Relaxed surfaces of PbO2 (P-1)

Miller indices refer to the conventional cell with roughly a = 14.2 Å, b = 3.3 Å, c = 18.1 Å, alpha = 85.2°, beta = 113.0°, gamma = 88.8°. A slab's termination, or an adsorbate's site, needn't be the most stable one. Unless it was free, the lattice is the bulk crystal's, which may come from another functional.

A (001) slab (68 O and 34 Pb atoms), relaxed in r2SCAN:
102
Lattice="6.6915 0 0 0.2859 14.2127 0 0 0 30.9641" pbc="T T F"
Pb 6.956 14.021 7.156
O 0.833 1.427 8.123
O 4.486 0.013 8.264
O 4.578 12.878 8.661
O 0.96 5.237 8.768
O 4.303 5.429 8.758
O 1.005 12.563 8.761
O 2.775 10.24 9.727
O 6.042 10.224 9.811
O 2.695 2.99 10.041
Pb 2.642 5.218 10.012
Pb 5.968 5.23 10.012
O 2.651 7.572 9.962
O 6.058 7.559 9.963
O 5.83 3.01 10.086
Pb 2.74 12.429 10.064
Pb 0.905 1.77 10.154
Pb 4.374 8.819 10.232
Pb 1.03 8.916 10.231
Pb 4.261 1.555 10.262
Pb 6.157 12.386 10.291
O 2.522 0.289 10.485
O 5.959 0.29 10.614
O 0.962 5.261 11.481
O 4.303 5.365 11.492
O 1.165 12.032 11.527
O 4.391 12.107 11.459
O 1.032 8.929 12.341
O 4.37 8.916 12.338
O 4.229 1.811 12.419
O 0.91 1.892 12.364
Pb 0.958 5.279 13.628
Pb 4.302 5.301 13.643
O 2.636 6.696 13.631
O 6.005 6.696 13.633
O 2.784 13.741 13.612
O 6.147 13.727 13.591
Pb 5.918 1.739 13.74
O 6.086 11.001 13.717
Pb 1.11 12.361 13.69
Pb 4.438 12.388 13.673
Pb 2.56 1.746 13.771
O 2.621 3.932 13.806
O 5.956 3.93 13.805
Pb 2.703 8.829 13.761
Pb 6.045 8.832 13.761
O 2.77 10.994 13.806
O 0.882 1.615 15.12
O 4.243 1.61 15.128
O 1.029 8.845 15.101
O 4.374 8.802 15.106
O 0.961 5.431 15.844
O 4.291 5.436 15.836
O 1.1 12.414 15.863
O 4.446 12.457 15.858
O 2.578 3.116 17.159
O 5.913 3.114 17.158
Pb 2.616 5.307 17.224
Pb 5.974 5.3 17.193
O 2.735 10.257 17.247
O 6.05 10.264 17.158
Pb 2.776 12.426 17.203
Pb 6.117 12.43 17.203
O 2.53 0.349 17.331
O 5.899 0.349 17.333
Pb 4.232 1.745 17.321
Pb 0.885 1.767 17.336
Pb 1.019 8.897 17.274
Pb 4.382 8.87 17.291
O 2.674 7.532 17.374
O 6.037 7.518 17.352
O 4.305 5.235 18.545
O 0.933 5.154 18.6
O 1.097 12.329 18.623
O 4.451 12.343 18.626
O 0.963 9.226 19.437
O 4.232 1.68 19.472
O 0.881 1.785 19.483
O 4.429 9.152 19.505
O 2.576 6.756 20.35
O 6.012 6.757 20.479
Pb 4.274 5.49 20.702
Pb 2.663 8.873 20.673
Pb 1.099 12.343 20.733
Pb 4.447 12.439 20.732
Pb 0.938 5.275 20.81
O 2.704 4.036 20.878
O 5.839 4.056 20.923
Pb 6.08 8.829 20.9
Pb 2.567 1.816 20.952
Pb 5.893 1.828 20.953
O 2.762 13.699 21.002
O 6.17 13.687 21.002
O 2.778 11.034 21.153
O 6.045 11.019 21.237
O 4.232 1.617 22.206
O 0.883 1.809 22.196
O 1.124 8.696 22.203
O 4.242 8.38 22.303
O 4.049 7.033 22.7
O 1.01 5.619 22.841
Pb 1.864 7.237 23.808

A (001) slab (68 O and 34 Pb atoms), relaxed in r2SCAN:
102
Lattice="6.6915 0 0 0.2859 14.2127 0 0 0 30.9641" pbc="T T F"
Pb 0.297 14.01 7.143
O 0.825 1.433 8.115
O 4.787 14.158 8.22
O 4.583 12.834 8.637
O 0.959 5.235 8.761
O 4.304 5.421 8.751
O 1.009 12.558 8.756
O 2.774 10.234 9.728
O 6.045 10.218 9.81
O 2.688 2.994 10.039
Pb 2.641 5.223 10.004
Pb 5.968 5.234 10.006
O 2.654 7.567 9.956
O 6.058 7.556 9.957
Pb 0.901 1.767 10.148
O 5.831 3.013 10.088
Pb 2.743 12.422 10.06
Pb 4.374 8.817 10.232
Pb 1.031 8.907 10.23
Pb 4.255 1.575 10.28
Pb 6.161 12.375 10.285
O 2.532 0.29 10.451
O 5.941 0.289 10.572
O 0.962 5.265 11.475
O 4.302 5.363 11.487
O 1.168 12.046 11.524
O 4.394 12.113 11.453
O 1.032 8.928 12.339
O 4.37 8.915 12.336
O 4.228 1.809 12.425
O 0.908 1.872 12.358
Pb 0.958 5.282 13.622
Pb 4.302 5.299 13.638
O 2.637 6.696 13.632
O 6.004 6.696 13.633
O 2.786 13.743 13.608
O 6.146 13.73 13.583
Pb 5.919 1.739 13.746
O 6.088 11.003 13.71
Pb 1.11 12.365 13.691
Pb 4.439 12.388 13.673
Pb 2.557 1.746 13.776
O 2.619 3.93 13.799
O 5.958 3.928 13.798
Pb 2.704 8.829 13.76
Pb 6.045 8.833 13.76
O 2.77 10.996 13.797
O 0.882 1.616 15.125
O 4.242 1.614 15.132
O 1.029 8.846 15.101
O 4.374 8.807 15.106
O 0.961 5.43 15.839
O 4.292 5.431 15.833
O 1.1 12.413 15.863
O 4.446 12.452 15.858
O 2.576 3.117 17.166
O 5.916 3.115 17.165
Pb 2.616 5.306 17.218
Pb 5.978 5.299 17.188
O 6.05 10.263 17.167
Pb 2.775 12.426 17.204
Pb 6.117 12.429 17.204
O 2.531 0.35 17.331
O 5.898 0.35 17.333
Pb 4.232 1.747 17.326
Pb 0.885 1.764 17.342
Pb 1.019 8.893 17.273
Pb 4.381 8.87 17.291
O 2.732 10.256 17.254
O 2.674 7.528 17.381
O 6.035 7.515 17.356
O 4.306 5.237 18.539
O 0.935 5.174 18.606
O 1.097 12.33 18.625
O 4.45 12.343 18.628
O 0.961 9.212 19.44
O 4.233 1.683 19.477
O 0.881 1.781 19.49
O 4.426 9.145 19.511
O 2.594 6.757 20.392
O 6.003 6.756 20.513
Pb 4.279 5.471 20.684
Pb 2.66 8.883 20.679
Pb 1.098 12.352 20.734
Pb 4.446 12.441 20.733
Pb 0.942 5.279 20.816
O 2.704 4.033 20.876
O 5.847 4.052 20.925
Pb 6.077 8.837 20.904
Pb 2.567 1.812 20.958
Pb 5.893 1.823 20.96
O 2.763 13.703 21.008
O 6.167 13.691 21.009
O 2.776 11.04 21.154
O 6.046 11.024 21.236
O 4.231 1.625 22.213
O 0.884 1.81 22.203
O 1.12 8.701 22.208
O 4.237 8.424 22.327
O 4.033 7.1 22.744
O 1.018 5.613 22.849
Pb 1.832 7.249 23.821

A (20-1) slab (68 O and 34 Pb atoms), relaxed in r2SCAN with the first 42 atoms held:
102
Lattice="3.3458 0 0 -0.0543 33.0884 0 0 0 27.9101" pbc="T T F"
O 3.264 15.639 11.484
O 2.684 8.617 12.037
O 1.283 18.127 11.992
Pb 2.812 13.512 12.091
O 0.975 25.233 12.112
Pb 2.643 26.578 12.145
O 2.576 1.524 12.208
O 2.612 4.26 12.225
Pb 2.658 6.412 12.201
Pb 1.028 9.976 12.164
Pb 2.85 19.516 12.212
Pb 0.99 23.048 12.218
O 0.963 27.994 12.228
Pb 0.935 30.11 12.154
Pb 0.912 2.784 12.269
O 2.721 11.342 12.288
O 1.093 20.874 12.524
O 1.17 13.749 13.411
O 2.575 30.505 13.495
O 0.997 6.631 13.555
O 2.684 23.164 13.594
O 2.683 26.547 14.316
O 1.077 9.991 14.355
O 2.792 19.206 14.415
O 0.905 2.873 14.5
O 0.927 28.837 15.386
O 2.699 5.281 15.622
Pb 1.163 13.838 15.642
Pb 1.046 6.647 15.746
Pb 2.763 10.211 15.709
O 2.808 12.362 15.685
O 2.844 15.098 15.702
O 1.057 21.717 15.682
Pb 1.031 26.663 15.692
Pb 2.516 30.195 15.698
Pb 2.608 3.11 15.82
Pb 1.085 19.601 15.756
Pb 2.723 23.133 15.765
O 1.045 24.478 15.799
O 2.736 8.006 15.873
O 0.738 31.584 15.918
O 2.156 0.983 16.426
O 0.938 9.948 7.231
O 2.631 26.78 7.284
O 0.952 2.429 7.382
O 2.242 19.355 7.396
O 2.516 12.314 8.129
O 2.623 5.031 8.312
O 0.803 21.859 8.284
O 0.976 31.705 8.309
O 2.626 7.703 8.415
Pb 2.622 9.991 8.488
Pb 0.96 26.8 8.537
Pb 2.617 2.825 8.606
Pb 0.731 13.561 8.648
Pb 0.621 19.587 8.61
O 0.916 24.514 8.568
Pb 2.645 30.45 8.626
Pb 0.952 6.381 8.687
O 2.217 15.002 8.739
Pb 2.536 23.16 8.703
O 0.964 29.03 8.668
O 0.234 17.448 9.345
O 0.929 2.94 10.027
O 0.983 10.083 9.956
O 2.635 26.734 10.023
O 2.523 19.993 10.109
Pb 1.771 16.586 10.407
O 1.079 13.189 10.709
O 0.976 6.395 10.784
O 2.642 23.018 10.839
O 2.628 30.502 10.833
O 1.099 10.227 17.126
O 2.738 19.209 17.077
O 2.724 26.692 17.071
O 0.995 3.434 17.201
Pb 0.304 0.037 17.504
O 2.843 29.718 17.801
O 1.145 13.683 17.883
O 2.731 22.977 17.888
O 1.091 6.539 17.954
O 1.787 32.263 18.565
O 3.203 1.62 19.171
Pb 1.123 10.242 19.223
O 1.056 20.681 19.242
Pb 2.83 26.551 19.208
Pb 1.344 3.062 19.263
Pb 2.803 13.797 19.304
Pb 2.721 19.261 19.284
O 1.105 25.196 19.342
Pb 1.399 30.124 19.301
Pb 2.798 6.631 19.422
Pb 1.061 22.911 19.373
O 2.795 8.919 19.495
O 2.797 11.592 19.598
O 1.044 18.006 19.601
O 1.217 27.852 19.626
O 2.904 4.308 19.781
O 1.123 14.194 20.529
O 3.124 30.356 20.514
O 2.735 22.93 20.626
O 1.137 6.674 20.679
